Relaxed surfaces of CaMgAl4C4 (P-3m1)

Miller indices refer to the conventional cell with roughly a = 3.4 Å, c = 12.0 Å. A slab's termination, or an adsorbate's site, needn't be the most stable one. Unless it was free, the lattice is the bulk crystal's, which may come from another functional.

A (0001) slab (8 Al, 8 C, 2 Ca and 2 Mg atoms), relaxed in r2SCAN:
20
Lattice="3.4171 0 0 0 5.9186 0 0 0 27.051" pbc="T T F"
Ca 0 0.127 7.789
C 1.709 4.986 9.265
C 0 1.909 9.436
Al 0 3.855 9.625
Al 1.709 1.06 9.858
Al 1.709 4.914 11.457
Al 0 1.986 11.553
C 1.709 0.97 12.007
C 0 3.957 11.95
Mg 0 5.882 13.487
Mg 1.709 2.996 13.564
C 0 1.989 15.044
C 1.709 4.921 15.101
Al 1.709 0.973 15.498
Al 0 3.964 15.594
Al 0 1.899 17.193
Al 1.709 5.023 17.426
C 1.709 1.05 17.615
C 0 3.892 17.786
Ca 1.709 2.833 19.262

A (0001) slab with H added as an adsorbate (16 Al, 16 C, 4 Ca, 1 H and 4 Mg atoms), relaxed in r2SCAN with the first 22 atoms held:
41
Lattice="3.4171 5.9186 0 -3.4171 5.9186 0 0 0 27.051" pbc="T T F"
Ca 0 0.127 6.539
Ca 0 6.045 6.539
C -1.709 4.986 8.015
C 1.709 4.986 8.015
C 0 1.909 8.186
C 0 7.828 8.186
Al 0 3.855 8.375
Al 0 9.774 8.375
Al -1.709 6.979 8.608
Al 1.709 6.979 8.608
Al -1.709 4.914 10.207
Al 1.709 4.914 10.207
Al 0 1.986 10.303
Al 0 7.905 10.303
C 0 3.957 10.7
C 0 9.876 10.7
C -1.709 6.889 10.757
C 1.709 6.889 10.757
Mg 0 5.882 12.237
Mg 0 11.8 12.237
Mg -1.709 2.996 12.314
Mg 1.709 2.996 12.314
C 0.025 1.983 13.877
C -1.709 4.908 13.921
C 1.709 4.944 13.881
C -0.025 7.901 13.877
Al -1.709 6.877 14.241
Al 1.709 6.906 14.29
Al 0.034 3.962 14.358
Al -0.034 9.881 14.358
Al -0.022 1.946 15.999
Al 0.022 7.865 15.999
Al -1.709 4.939 16.082
Al 1.709 5.059 16.173
C 1.709 6.996 16.426
C -1.709 6.968 16.474
C 0.008 3.923 16.557
C -0.008 9.842 16.557
H -1.709 6.542 17.502
Ca 1.709 3.043 18.123
Ca 1.709 8.785 18.124

A (0001) slab with H added as an adsorbate (16 Al, 16 C, 4 Ca, 1 H and 4 Mg atoms), relaxed in r2SCAN with the first 22 atoms held:
41
Lattice="3.4171 5.9186 0 -3.4171 5.9186 0 0 0 27.051" pbc="T T F"
Ca 0 0.127 6.539
Ca 0 6.045 6.539
C -1.709 4.986 8.015
C 1.709 4.986 8.015
C 0 1.909 8.186
C 0 7.828 8.186
Al 0 3.855 8.375
Al 0 9.774 8.375
Al -1.709 6.979 8.608
Al 1.709 6.979 8.608
Al -1.709 4.914 10.207
Al 1.709 4.914 10.207
Al 0 1.986 10.303
Al 0 7.905 10.303
C 0 3.957 10.7
C 0 9.876 10.7
C -1.709 6.889 10.757
C 1.709 6.889 10.757
Mg 0 5.882 12.237
Mg 0 11.8 12.237
Mg -1.709 2.996 12.314
Mg 1.709 2.996 12.314
C 0 1.989 13.777
C -1.711 4.923 13.805
C 1.711 4.923 13.805
C 0 7.916 13.784
Al -1.7 6.885 14.257
Al 1.7 6.885 14.257
Al 0 3.981 14.354
Al 0 9.895 14.358
Al 0 1.916 15.93
Al 0 7.848 15.984
Al -1.711 5.012 16.203
Al 1.711 5.012 16.203
C -1.71 6.965 16.344
C 1.71 6.965 16.344
C 0 3.902 16.47
C 0 9.824 16.532
Ca -1.618 2.81 18.125
Ca 1.618 2.81 18.125
H 0 2.652 19.626
